Relaxed structures from a DFT study of F on O's site next to a vacancy of Zn in ZnO (P63mc)

They can include metastable forms and reference structures, such as a clean host or a free molecule. Learned potentials proposed many of the starting structures, and made any amorphous part.

A periodic cell (FO149Zn149, charge -1), relaxed in r2SCAN:
299
Lattice="16.1778 0 0 -8.0889 14.0103 0 0 0 15.6339" pbc="T T T"
Zn 9.708 1.87 0.004
Zn 12.934 1.876 0.019
Zn -1.629 4.673 0.019
Zn 1.625 4.658 0.009
Zn 11.319 4.673 0.004
Zn -3.237 7.47 0.004
Zn 0.001 7.469 0.003
Zn 3.234 7.469 0.002
Zn 6.473 7.471 0.002
Zn -1.616 10.273 -0.002
Zn 1.618 10.274 0.005
Zn 4.855 10.276 0.002
Zn 0.001 13.075 -0.002
Zn 3.239 13.077 0.003
Zn 6.485 13.075 0.009
O -0.041 1.892 1.999
O 3.27 1.888 1.976
O 6.489 1.871 1.969
O 9.711 1.87 1.982
O 12.931 1.87 1.991
O -1.625 4.678 1.991
O 1.611 4.677 1.984
O 4.862 4.681 1.974
O 8.093 4.672 1.975
O 11.324 4.67 1.983
O -3.235 7.467 1.982
O -0.001 7.473 1.982
O 3.234 7.475 1.981
O 6.473 7.471 1.981
O 9.707 7.467 1.975
O -4.847 10.257 1.969
O -1.612 10.268 1.978
O 1.619 10.273 1.983
O 4.85 10.274 1.981
O 8.083 10.261 1.974
O -6.472 13.036 1.976
O -3.224 13.069 1.969
O 0.007 13.074 1.978
O 3.234 13.077 1.982
O 6.462 13.078 1.984
Zn 1.622 0.932 2.473
Zn 4.859 0.934 2.576
Zn 8.091 0.932 2.602
Zn 11.32 0.931 2.616
Zn 14.556 0.935 2.616
Zn -0.003 3.739 2.616
Zn 3.241 3.735 2.587
Zn 6.471 3.734 2.593
Zn 9.704 3.737 2.608
Zn 12.94 3.737 2.616
Zn -1.618 6.543 2.616
Zn 1.618 6.54 2.609
Zn 4.854 6.54 2.604
Zn 8.09 6.537 2.604
Zn 11.322 6.54 2.608
Zn -3.233 9.339 2.602
Zn 0.001 9.34 2.61
Zn 3.236 9.34 2.61
Zn 6.469 9.338 2.604
Zn 9.708 9.341 2.593
Zn -4.851 12.137 2.576
Zn -1.615 12.14 2.597
Zn 1.619 12.141 2.61
Zn 4.852 12.141 2.609
Zn 8.092 12.137 2.587
O 1.613 0.936 4.51
O 4.865 0.93 4.562
O 8.093 0.932 4.581
O 11.321 0.934 4.594
O 14.551 0.933 4.598
O -0.004 3.744 4.598
O 3.237 3.748 4.571
O 6.475 3.738 4.573
O 9.706 3.737 4.587
O 12.938 3.738 4.595
O -1.619 6.541 4.594
O 1.617 6.545 4.587
O 4.854 6.542 4.583
O 8.089 6.538 4.584
O 11.323 6.538 4.587
O -3.232 9.337 4.581
O 0.001 9.339 4.589
O 3.234 9.341 4.589
O 6.468 9.337 4.583
O 9.707 9.336 4.573
O -4.845 12.134 4.562
O -1.609 12.137 4.576
O 1.619 12.141 4.588
O 4.847 12.139 4.587
O 8.079 12.135 4.571
Zn 3.228 1.86 5.146
Zn -6.468 13.087 5.146
Zn 0.016 1.858 5.181
Zn 6.469 1.868 5.198
Zn 9.702 1.869 5.217
Zn 12.939 1.869 5.219
Zn -1.621 4.672 5.219
Zn 1.623 4.672 5.203
Zn 4.856 4.668 5.2
Zn 8.085 4.67 5.213
Zn 11.319 4.673 5.218
Zn -3.239 7.475 5.217
Zn 0 7.473 5.218
Zn 3.238 7.471 5.214
Zn 6.472 7.471 5.213
Zn 9.704 7.475 5.213
Zn -4.855 10.276 5.198
Zn -1.619 10.275 5.212
Zn 1.617 10.274 5.217
Zn 4.855 10.272 5.214
Zn 8.091 10.273 5.2
Zn -3.235 13.075 5.186
Zn -0.002 13.077 5.212
Zn 3.234 13.075 5.218
Zn 6.472 13.07 5.203
O 3.239 1.867 7.13
O -6.469 13.073 7.13
O -0.001 1.868 7.176
O 6.473 1.872 7.173
O 9.703 1.869 7.194
O 12.935 1.871 7.199
O -1.624 4.674 7.199
O 1.618 4.675 7.181
O 4.858 4.671 7.176
O 8.085 4.671 7.191
O 11.319 4.673 7.196
O -3.239 7.475 7.194
O 0 7.473 7.196
O 3.237 7.472 7.192
O 6.47 7.472 7.19
O 9.704 7.474 7.191
O -4.856 10.27 7.173
O -1.618 10.274 7.189
O 1.618 10.274 7.195
O 4.854 10.272 7.192
O 8.09 10.27 7.176
O -3.231 13.074 7.16
O 0 13.076 7.189
O 3.234 13.076 7.196
O 6.466 13.073 7.181
Zn 1.639 0.922 7.766
Zn 4.846 0.934 7.791
Zn 8.078 0.935 7.82
Zn 11.317 0.933 7.823
Zn 14.558 0.928 7.795
Zn 0.004 3.741 7.795
Zn 3.24 3.721 7.791
Zn 6.465 3.732 7.821
Zn 9.699 3.737 7.823
Zn 12.936 3.739 7.823
Zn -1.621 6.545 7.823
Zn 1.621 6.537 7.819
Zn 4.855 6.531 7.82
Zn 8.087 6.539 7.822
Zn 11.319 6.543 7.823
Zn -3.243 9.349 7.82
Zn -0.003 9.343 7.822
Zn 3.237 9.339 7.82
Zn 6.478 9.342 7.82
Zn 9.707 9.347 7.821
Zn -4.857 12.148 7.791
Zn -1.626 12.147 7.816
Zn 1.613 12.143 7.822
Zn 4.855 12.14 7.819
Zn 8.104 12.145 7.791
O 1.626 0.929 9.739
O 4.853 0.924 9.752
O 8.082 0.935 9.794
O 11.319 0.935 9.801
O 14.555 0.932 9.789
O -0.001 3.741 9.789
O 3.231 3.734 9.754
O 6.464 3.73 9.794
O 9.702 3.738 9.799
O 12.938 3.738 9.801
O -1.621 6.542 9.801
O 1.617 6.54 9.796
O 4.854 6.532 9.794
O 8.089 6.538 9.798
O 11.32 6.541 9.799
O -3.24 9.346 9.794
O -0.001 9.34 9.799
O 3.236 9.34 9.797
O 6.476 9.342 9.794
O 9.708 9.348 9.794
O -4.845 12.147 9.752
O -1.616 12.141 9.79
O 1.617 12.143 9.799
O 4.851 12.142 9.796
O 8.088 12.147 9.754
Zn 0.027 1.852 10.267
Zn 6.441 1.856 10.434
Zn 9.693 1.868 10.424
Zn 12.938 1.869 10.42
Zn -1.621 4.673 10.42
Zn 1.639 4.663 10.407
Zn 4.834 4.651 10.432
Zn 8.074 4.667 10.428
Zn 11.316 4.675 10.428
Zn -3.243 7.484 10.424
Zn 0.001 7.472 10.427
Zn 3.241 7.468 10.421
Zn 6.469 7.473 10.424
Zn 9.701 7.486 10.428
Zn -4.858 10.306 10.434
Zn -1.624 10.279 10.425
Zn 1.617 10.274 10.425
Zn 4.859 10.271 10.421
Zn 8.095 10.3 10.432
Zn -3.248 13.083 10.418
Zn -0.008 13.079 10.425
Zn 3.235 13.075 10.427
Zn 6.488 13.061 10.407
Zn 3.225 1.85 10.462
Zn -6.461 13.094 10.462
F -0.229 2 12.301
O 3.369 1.953 12.338
O -6.478 12.917 12.338
O 6.495 1.857 12.402
O 9.707 1.871 12.401
O 12.927 1.873 12.399
O -1.63 4.68 12.399
O 1.622 4.681 12.386
O 4.859 4.701 12.4
O 8.083 4.67 12.404
O 11.32 4.673 12.406
O -3.238 7.47 12.401
O 0.003 7.467 12.406
O 3.237 7.48 12.4
O 6.469 7.473 12.399
O 9.703 7.477 12.404
O -4.832 10.259 12.402
O -1.605 10.267 12.402
O 1.62 10.272 12.403
O 4.847 10.269 12.4
O 8.065 10.253 12.4
O -3.213 13.063 12.39
O 0.012 13.069 12.402
O 3.241 13.076 12.406
O 6.464 13.067 12.386
Zn 4.802 0.931 13.014
Zn 8.085 0.928 13.029
Zn 11.306 0.933 13.032
Zn 3.237 3.696 13.027
Zn 6.447 3.72 13.012
Zn 9.695 3.738 13.028
Zn 12.934 3.74 13.033
Zn 1.632 6.545 13.03
Zn 4.856 6.542 13.033
Zn 8.085 6.54 13.024
Zn 11.317 6.547 13.028
Zn -1.626 6.554 13.032
Zn -3.232 9.346 13.029
Zn 0.004 9.338 13.032
Zn 3.235 9.34 13.034
Zn 6.469 9.335 13.033
Zn 9.708 9.368 13.012
Zn -1.617 12.142 13.027
Zn 1.621 12.139 13.032
Zn 4.854 12.126 13.03
Zn -4.877 12.188 13.014
Zn 8.124 12.161 13.027
Zn 14.45 0.856 13.071
Zn 0.013 3.87 13.071
O 4.877 0.929 15.003
O 8.104 0.93 15.01
O 11.327 0.935 15.01
O 14.544 0.942 15.004
O -0.015 3.746 15.004
O 6.476 3.738 14.999
O 9.709 3.736 15.008
O 12.939 3.738 15.011
O 3.24 3.759 15.01
O -1.617 6.535 15.01
O 1.615 6.534 15.008
O 4.853 6.547 15.012
O 8.089 6.538 15.006
O 11.326 6.536 15.008
O -3.225 9.329 15.01
O 0.005 9.335 15.011
O 3.235 9.34 15.012
O 6.463 9.335 15.012
O 9.707 9.335 14.999
O -4.837 12.124 15.003
O -1.607 12.136 15.007
O 1.625 12.14 15.011
O 4.856 12.146 15.008
O 8.071 12.126 15.01
O 1.609 0.939 15.268
Zn 0.013 1.86 15.618
Zn 3.226 1.856 15.568
Zn 6.474 1.867 15.619
Zn 4.858 4.67 15.625
Zn 8.086 4.669 15.627
Zn 9.706 7.475 15.627
Zn -4.851 10.272 15.619
Zn 8.091 10.27 15.625
Zn -6.466 13.09 15.568
Zn -3.239 13.078 15.617

A periodic cell (FO149Zn149, charge +1, net moment 2 μB), relaxed in HSEsol:
299
Lattice="16.0773 0 0 -8.0386 13.9233 0 0 0 15.5023" pbc="T T T"
Zn 6.442 1.863 0.018
Zn 9.649 1.858 0
Zn 12.86 1.864 0.014
Zn -1.616 4.639 0.014
Zn 1.607 4.636 0.024
Zn 4.831 4.642 0.015
Zn 8.04 4.643 0
Zn -3.216 7.423 0
Zn 6.43 7.426 0
Zn 9.645 7.423 0
Zn -4.824 10.197 0.018
Zn -1.606 10.207 0
Zn 8.041 10.203 0.015
Zn -3.209 12.991 0.03
Zn 0.003 12.995 0
Zn 6.434 12.998 0.025
O -0.005 1.859 1.959
O 3.228 1.861 1.975
O 6.437 1.858 1.974
O 9.648 1.856 1.962
O 12.862 1.856 1.97
O -1.608 4.641 1.97
O 1.606 4.64 1.977
O 4.826 4.644 1.972
O 8.039 4.642 1.961
O 11.254 4.641 1.96
O -3.215 7.424 1.962
O 0.001 7.425 1.959
O 3.214 7.425 1.959
O 6.43 7.426 1.961
O 9.646 7.425 1.961
O -4.822 10.204 1.974
O -1.606 10.209 1.962
O 1.608 10.21 1.958
O 4.823 10.211 1.959
O 8.037 10.207 1.972
O -6.429 12.982 1.975
O -3.211 12.993 1.983
O 0.002 12.994 1.962
O 3.217 12.995 1.959
O 6.431 12.997 1.977
Zn 1.61 0.927 2.561
Zn 4.826 0.931 2.59
Zn 8.044 0.925 2.586
Zn 11.253 0.926 2.583
Zn 14.476 0.934 2.587
Zn -0.003 3.704 2.587
Zn 3.219 3.71 2.588
Zn 6.434 3.715 2.589
Zn 9.646 3.713 2.581
Zn 12.858 3.715 2.585
Zn -1.607 6.5 2.583
Zn 1.607 6.501 2.585
Zn 4.822 6.501 2.584
Zn 8.038 6.498 2.581
Zn 11.254 6.497 2.581
Zn -3.211 9.279 2.586
Zn 0.002 9.281 2.579
Zn 3.215 9.282 2.578
Zn 6.427 9.281 2.584
Zn 9.646 9.278 2.589
Zn -4.824 12.063 2.59
Zn -1.6 12.062 2.588
Zn 1.609 12.065 2.579
Zn 4.82 12.065 2.585
Zn 8.043 12.065 2.588
O 1.605 0.929 4.548
O 8.04 0.927 4.55
O 11.251 0.927 4.547
O 9.645 3.713 4.545
O 12.858 3.715 4.549
O -1.608 6.5 4.547
O 1.607 6.502 4.548
O 4.822 6.5 4.548
O 8.037 6.498 4.546
O 11.253 6.498 4.545
O -3.214 9.281 4.55
O 0 9.282 4.544
O 3.214 9.283 4.543
O 6.428 9.281 4.548
O 1.608 12.066 4.544
O 4.819 12.065 4.548
O 4.826 0.928 4.558
O 14.468 0.93 4.556
O -0.002 3.713 4.556
O 3.216 3.716 4.556
O 6.432 3.714 4.552
O 9.645 9.28 4.552
O -4.822 12.064 4.558
O -1.604 12.064 4.551
O 8.036 12.064 4.556
Zn -0.001 1.857 5.163
Zn 3.216 1.857 5.155
Zn 6.436 1.858 5.164
Zn 9.646 1.858 5.163
Zn 12.855 1.859 5.159
Zn -1.613 4.645 5.159
Zn 1.607 4.647 5.157
Zn 4.826 4.645 5.163
Zn 8.04 4.643 5.164
Zn 11.25 4.643 5.162
Zn -3.218 7.425 5.163
Zn -0.002 7.429 5.163
Zn 3.215 7.429 5.163
Zn 6.431 7.425 5.164
Zn 9.645 7.423 5.164
Zn -4.823 10.205 5.164
Zn -1.606 10.208 5.164
Zn 1.607 10.21 5.16
Zn 4.82 10.208 5.163
Zn 8.036 10.205 5.163
Zn -6.431 12.994 5.155
Zn -3.211 12.992 5.161
Zn 0.003 12.994 5.164
Zn 3.212 12.995 5.163
Zn 6.426 12.992 5.157
O -0.009 1.861 7.148
O 3.217 1.859 7.136
O 6.433 1.859 7.133
O 9.642 1.859 7.129
O 12.851 1.861 7.128
O -1.617 4.648 7.128
O 1.607 4.648 7.129
O 4.826 4.645 7.132
O 8.037 4.643 7.13
O 11.249 4.644 7.128
O -3.22 7.427 7.129
O -0.003 7.428 7.129
O 3.216 7.428 7.129
O 6.43 7.426 7.13
O 9.644 7.426 7.13
O -4.825 10.207 7.133
O -1.608 10.21 7.131
O 1.606 10.211 7.127
O 4.821 10.209 7.129
O 8.036 10.206 7.132
O -6.433 12.991 7.136
O -3.213 12.993 7.132
O 0 12.996 7.131
O 3.212 12.996 7.129
O 6.424 12.991 7.129
Zn 1.609 0.927 7.699
Zn 4.833 0.925 7.729
Zn 8.04 0.927 7.743
Zn 11.245 0.928 7.742
Zn 14.446 0.922 7.722
Zn -0.006 3.736 7.722
Zn 3.218 3.725 7.727
Zn 6.433 3.716 7.744
Zn 9.643 3.715 7.743
Zn 12.853 3.718 7.74
Zn -1.612 6.506 7.742
Zn 1.607 6.508 7.741
Zn 4.823 6.502 7.743
Zn 8.037 6.498 7.744
Zn 11.251 6.499 7.744
Zn -3.214 9.281 7.743
Zn 0 9.284 7.744
Zn 3.212 9.284 7.743
Zn 6.426 9.28 7.743
Zn 9.645 9.278 7.744
Zn -4.816 12.06 7.729
Zn -1.602 12.064 7.744
Zn 1.606 12.065 7.744
Zn 4.813 12.062 7.741
Zn 8.029 12.058 7.727
O 1.6 0.933 9.708
O 4.818 0.925 9.709
O 8.033 0.927 9.712
O 11.246 0.927 9.71
O 14.453 0.921 9.708
O -0.002 3.73 9.708
O 3.21 3.714 9.706
O 6.425 3.712 9.714
O 9.642 3.714 9.71
O 12.859 3.714 9.709
O -1.611 6.504 9.71
O 1.606 6.504 9.711
O 4.82 6.498 9.712
O 8.036 6.499 9.711
O 11.251 6.5 9.71
O -3.218 9.287 9.712
O -0.001 9.284 9.712
O 3.213 9.284 9.711
O 6.429 9.284 9.712
O 9.644 9.287 9.714
O -4.823 12.073 9.709
O -1.607 12.066 9.713
O 1.606 12.066 9.712
O 4.816 12.065 9.711
O 8.035 12.071 9.706
Zn -0.023 1.869 10.167
Zn 3.209 1.856 10.245
Zn -6.434 13.001 10.245
Zn 6.433 1.857 10.322
Zn 9.64 1.86 10.323
Zn 12.842 1.863 10.322
Zn 4.825 4.647 10.322
Zn 8.037 4.643 10.326
Zn 11.247 4.645 10.325
Zn -1.623 4.654 10.322
Zn 1.61 4.657 10.314
Zn -3.222 7.43 10.323
Zn -0.004 7.431 10.326
Zn 3.216 7.431 10.326
Zn 6.43 7.426 10.324
Zn 9.643 7.426 10.326
Zn -4.823 10.208 10.322
Zn -1.606 10.209 10.327
Zn 1.606 10.211 10.328
Zn 4.818 10.207 10.326
Zn 8.034 10.206 10.322
Zn -3.206 12.99 10.323
Zn 0.002 12.994 10.327
Zn 3.208 12.996 10.326
Zn 6.418 12.985 10.314
F -0.194 1.968 12.202
O 3.428 1.972 12.218
O -6.425 12.753 12.218
O 6.427 1.858 12.294
O 9.636 1.864 12.29
O 12.843 1.864 12.289
O 1.606 4.638 12.287
O 4.82 4.64 12.294
O 8.033 4.643 12.292
O 11.247 4.645 12.291
O -1.624 4.653 12.289
O -3.227 7.431 12.29
O -0.005 7.422 12.294
O 3.218 7.423 12.293
O 6.432 7.425 12.291
O 9.642 7.43 12.292
O -4.827 10.213 12.294
O -1.61 10.207 12.294
O 1.608 10.21 12.295
O 4.826 10.209 12.293
O 8.038 10.214 12.294
O -3.207 12.99 12.295
O 0.002 12.999 12.294
O 3.216 13.001 12.294
O 6.433 12.998 12.287
Zn 8.045 0.928 12.919
Zn 11.229 0.932 12.917
Zn 6.436 3.718 12.921
Zn 9.641 3.719 12.915
Zn 12.847 3.721 12.919
Zn -1.624 6.517 12.917
Zn 1.608 6.519 12.916
Zn 4.828 6.507 12.918
Zn 8.039 6.497 12.915
Zn 11.246 6.498 12.915
Zn -3.212 9.276 12.919
Zn 0.001 9.281 12.914
Zn 3.214 9.283 12.914
Zn 6.425 9.273 12.918
Zn 9.644 9.274 12.921
Zn -1.585 12.054 12.921
Zn 1.609 12.066 12.914
Zn 4.805 12.056 12.916
Zn 4.895 0.879 12.972
Zn 14.346 0.87 12.966
Zn -0.012 3.848 12.966
Zn 3.21 3.79 12.968
Zn -4.745 12.029 12.972
Zn 7.969 12.033 12.968
O 1.627 0.917 14.939
O 4.838 0.924 14.899
O 8.04 0.929 14.879
O 11.259 0.931 14.878
O 14.471 0.934 14.881
O -0.004 3.708 14.881
O 3.218 3.716 14.896
O 6.431 3.713 14.88
O 9.646 3.713 14.877
O 12.861 3.713 14.879
O -1.608 6.491 14.878
O 1.607 6.486 14.876
O 4.823 6.494 14.878
O 8.037 6.498 14.878
O 11.254 6.498 14.877
O -3.216 9.28 14.879
O 0.001 9.279 14.877
O 3.218 9.281 14.877
O 6.433 9.283 14.878
O 9.646 9.282 14.88
O -4.812 12.055 14.899
O -1.608 12.067 14.881
O 1.611 12.068 14.877
O 4.832 12.073 14.876
O 8.037 12.062 14.896
Zn 0.051 1.827 15.472
Zn 3.191 1.833 15.492
Zn 11.251 4.643 15.5
Zn 0 7.423 15.5
Zn 3.214 7.424 15.5
Zn 1.609 10.21 15.497
Zn 4.824 10.212 15.5
Zn -6.423 13.028 15.492
Zn 3.217 12.996 15.5

A periodic cell (FO149Zn149, net moment 1 μB), relaxed in HSEsol:
299
Lattice="16.0773 0 0 -8.0386 13.9233 0 0 0 15.5023" pbc="T T T"
Zn 3.207 1.844 0.001
Zn 6.441 1.86 0.013
Zn 9.647 1.857 0.002
Zn 12.856 1.863 0.012
Zn -1.622 4.644 0.02
Zn 1.605 4.633 0.029
Zn 4.834 4.645 0.019
Zn 8.04 4.644 0.001
Zn 11.248 4.644 0
Zn -3.219 7.425 0
Zn 0 7.422 0.002
Zn 3.215 7.422 0.001
Zn 6.432 7.427 -0.001
Zn -3.22 12.987 0.004
Zn 6.444 12.994 0.002
O -0.025 1.873 1.982
O 3.245 1.874 1.993
O 6.443 1.859 1.973
O 9.647 1.857 1.965
O 12.854 1.859 1.971
O -1.613 4.646 1.977
O 1.605 4.644 1.983
O 4.829 4.648 1.977
O 8.039 4.642 1.965
O 11.252 4.641 1.964
O -3.215 7.422 1.964
O 0.001 7.424 1.965
O 3.214 7.425 1.965
O 6.43 7.424 1.963
O 9.645 7.422 1.957
O -4.819 10.201 1.955
O -1.603 10.207 1.962
O 1.608 10.209 1.963
O 4.82 10.21 1.959
O 8.034 10.203 1.953
O -6.429 12.977 1.956
O -3.205 12.994 1.968
O 0.005 12.995 1.963
O 3.214 12.995 1.961
O 6.424 12.999 1.964
Zn 1.609 0.926 2.509
Zn 4.831 0.926 2.587
Zn 8.044 0.924 2.587
Zn 11.251 0.925 2.586
Zn 14.467 0.93 2.587
Zn -0.006 3.712 2.598
Zn 3.22 3.716 2.597
Zn 6.434 3.714 2.591
Zn 9.645 3.713 2.584
Zn 12.857 3.714 2.589
Zn -1.609 6.503 2.589
Zn 1.607 6.502 2.591
Zn 4.824 6.504 2.59
Zn 8.039 6.5 2.581
Zn 11.251 6.5 2.58
Zn -3.215 9.282 2.576
Zn 0.001 9.282 2.583
Zn 3.216 9.282 2.582
Zn 6.431 9.284 2.575
Zn 9.646 9.284 2.567
Zn -4.827 12.065 2.558
Zn -1.603 12.063 2.579
Zn 1.609 12.065 2.582
Zn 4.822 12.066 2.578
Zn 8.044 12.066 2.557
O 1.605 0.933 4.514
O 9.645 3.713 4.55
O 8.038 6.498 4.547
O 11.252 6.498 4.546
O -3.213 9.28 4.541
O 0.001 9.281 4.547
O 3.214 9.281 4.547
O 6.427 9.28 4.54
O 9.645 9.279 4.533
O -4.817 12.062 4.53
O -1.601 12.063 4.544
O 1.608 12.065 4.547
O 4.817 12.064 4.543
O 8.032 12.062 4.53
O 4.831 0.927 4.555
O 8.041 0.927 4.552
O 11.25 0.927 4.55
O 14.462 0.928 4.556
O -0.004 3.719 4.566
O 3.217 3.721 4.564
O 6.433 3.714 4.555
O 12.857 3.715 4.553
O -1.609 6.501 4.553
O 1.607 6.502 4.555
O 4.823 6.5 4.554
Zn 0.004 1.85 5.148
Zn 3.211 1.85 5.139
Zn -4.825 10.209 5.149
Zn 8.039 10.209 5.149
Zn -6.431 12.996 5.116
Zn 6.43 12.988 5.149
Zn 6.434 1.856 5.167
Zn 9.645 1.858 5.169
Zn 12.856 1.857 5.165
Zn -1.615 4.645 5.168
Zn 1.607 4.646 5.167
Zn 4.828 4.645 5.17
Zn 8.04 4.645 5.168
Zn 11.249 4.645 5.167
Zn -3.22 7.429 5.165
Zn -0.003 7.429 5.169
Zn 3.216 7.429 5.169
Zn 6.433 7.429 5.166
Zn 9.645 7.43 5.162
Zn -1.609 10.208 5.162
Zn 1.608 10.21 5.165
Zn 4.824 10.209 5.162
Zn -3.215 12.988 5.15
Zn 0.001 12.993 5.166
Zn 3.214 12.993 5.165
O -0.007 1.857 7.132
O 3.217 1.855 7.119
O 6.434 1.858 7.134
O 9.643 1.858 7.135
O 12.852 1.86 7.132
O -1.617 4.646 7.136
O 1.607 4.646 7.137
O 4.826 4.644 7.138
O 8.037 4.644 7.134
O 11.249 4.645 7.133
O -3.22 7.428 7.13
O -0.002 7.426 7.135
O 3.216 7.426 7.135
O 6.431 7.427 7.131
O 9.644 7.428 7.127
O -4.826 10.206 7.112
O -1.609 10.208 7.128
O 1.607 10.209 7.131
O 4.823 10.208 7.127
O 8.038 10.205 7.113
O -6.432 12.989 7.087
O -3.211 12.991 7.116
O 0 12.993 7.132
O 3.213 12.994 7.131
O 6.425 12.99 7.116
Zn 1.611 0.909 7.697
Zn 4.827 0.919 7.726
Zn 8.038 0.924 7.749
Zn 11.247 0.925 7.749
Zn 14.454 0.917 7.721
Zn -0.006 3.722 7.726
Zn 3.217 3.712 7.729
Zn 12.853 3.715 7.748
Zn -1.614 6.505 7.748
Zn 1.607 6.505 7.749
Zn 4.826 6.502 7.75
Zn 8.039 6.502 7.749
Zn 11.249 6.503 7.748
Zn -3.223 9.288 7.745
Zn -0.002 9.285 7.749
Zn 3.216 9.285 7.748
Zn 6.436 9.286 7.746
Zn 9.645 9.287 7.746
Zn -4.828 12.064 7.723
Zn -1.61 12.064 7.745
Zn 1.607 12.065 7.75
Zn 4.822 12.063 7.744
Zn 8.043 12.064 7.722
Zn 6.434 3.713 7.751
Zn 9.644 3.715 7.75
O 1.604 0.925 9.678
O 4.821 0.921 9.7
O 8.035 0.925 9.716
O 11.248 0.926 9.715
O 14.455 0.92 9.704
O -0.004 3.719 9.71
O 3.211 3.705 9.706
O 6.428 3.709 9.719
O 9.642 3.713 9.716
O 12.856 3.712 9.716
O -1.613 6.501 9.715
O 1.606 6.498 9.718
O 4.823 6.495 9.718
O 8.038 6.499 9.714
O 11.249 6.5 9.713
O -3.22 9.287 9.708
O 0 9.281 9.714
O 3.214 9.281 9.714
O 6.434 9.285 9.71
O 9.645 9.291 9.709
O -4.817 12.071 9.675
O -1.605 12.064 9.71
O 1.607 12.065 9.716
O 4.818 12.064 9.71
O 8.032 12.07 9.675
Zn -0.004 1.845 10.171
Zn 3.197 1.832 10.248
Zn 6.427 1.85 10.326
Zn 9.641 1.857 10.329
Zn 12.851 1.857 10.328
Zn -1.62 4.648 10.325
Zn 1.61 4.644 10.314
Zn 4.821 4.64 10.324
Zn 8.036 4.645 10.332
Zn 11.247 4.647 10.332
Zn -3.224 7.436 10.329
Zn -0.005 7.428 10.331
Zn 3.217 7.428 10.33
Zn 6.433 7.433 10.33
Zn 9.643 7.439 10.332
Zn -4.828 10.231 10.337
Zn -1.613 10.208 10.329
Zn 1.607 10.209 10.332
Zn 4.826 10.207 10.328
Zn 8.042 10.23 10.338
Zn -3.224 12.98 10.324
Zn -0.002 12.99 10.333
Zn 3.215 12.992 10.333
Zn 6.438 12.977 10.318
Zn -6.431 12.986 10.363
F -0.216 1.991 12.196
O 3.435 1.978 12.207
O -6.42 12.883 12.239
O 6.427 1.854 12.297
O 9.636 1.861 12.295
O 12.845 1.861 12.294
O 1.604 4.635 12.288
O 4.817 4.634 12.296
O 8.031 4.642 12.298
O 11.246 4.645 12.297
O -1.627 4.656 12.292
O -3.223 7.426 12.293
O -0.002 7.417 12.298
O 3.216 7.418 12.297
O 6.426 7.42 12.295
O 9.641 7.432 12.295
O -4.807 10.198 12.294
O -1.599 10.198 12.294
O 1.61 10.205 12.298
O 4.818 10.202 12.293
O 8.021 10.204 12.295
O -3.199 12.979 12.289
O 0.003 12.992 12.299
O 3.218 12.994 12.299
O 6.427 12.99 12.283
Zn 8.042 0.921 12.919
Zn 11.233 0.926 12.917
Zn 6.434 3.712 12.922
Zn 9.641 3.718 12.917
Zn 12.847 3.717 12.921
Zn -1.625 6.517 12.921
Zn 1.608 6.512 12.921
Zn 4.829 6.502 12.921
Zn 8.04 6.504 12.915
Zn 11.245 6.506 12.914
Zn -3.217 9.285 12.918
Zn 0.003 9.278 12.918
Zn 3.216 9.278 12.918
Zn 6.433 9.282 12.916
Zn 9.645 9.306 12.902
Zn -1.601 12.048 12.918
Zn -4.854 12.09 12.913
Zn 1.61 12.062 12.916
Zn 4.825 12.05 12.914
Zn 8.084 12.101 12.912
Zn 4.882 0.86 12.959
Zn 14.36 0.854 12.958
Zn -0.015 3.848 12.97
Zn 3.206 3.782 12.971
O 4.842 0.929 14.892
O 8.042 0.928 14.88
O 11.255 0.93 14.88
O 14.462 0.939 14.878
O -0.012 3.722 14.886
O 3.222 3.728 14.899
O 6.432 3.713 14.883
O 9.644 3.712 14.881
O 12.858 3.715 14.883
O -1.608 6.494 14.883
O 1.607 6.485 14.882
O 4.823 6.495 14.882
O 8.036 6.496 14.879
O 11.253 6.496 14.879
O -3.208 9.275 14.883
O 0.004 9.276 14.882
O 3.215 9.277 14.882
O 6.426 9.278 14.881
O 9.646 9.279 14.872
O -4.808 12.057 14.883
O -1.602 12.065 14.882
O 1.611 12.065 14.881
O 4.826 12.071 14.878
O 8.031 12.063 14.881
O 1.62 0.954 15.055
Zn -6.424 13.033 15.437
Zn 0.028 1.841 15.489
Zn 9.645 7.43 15.493
Zn -4.824 10.211 15.489
Zn -1.606 10.208 15.499
Zn 1.609 10.209 15.501
Zn 4.825 10.212 15.497
Zn 8.041 10.216 15.486
Zn 0.002 12.994 15.501
Zn 3.219 12.995 15.499
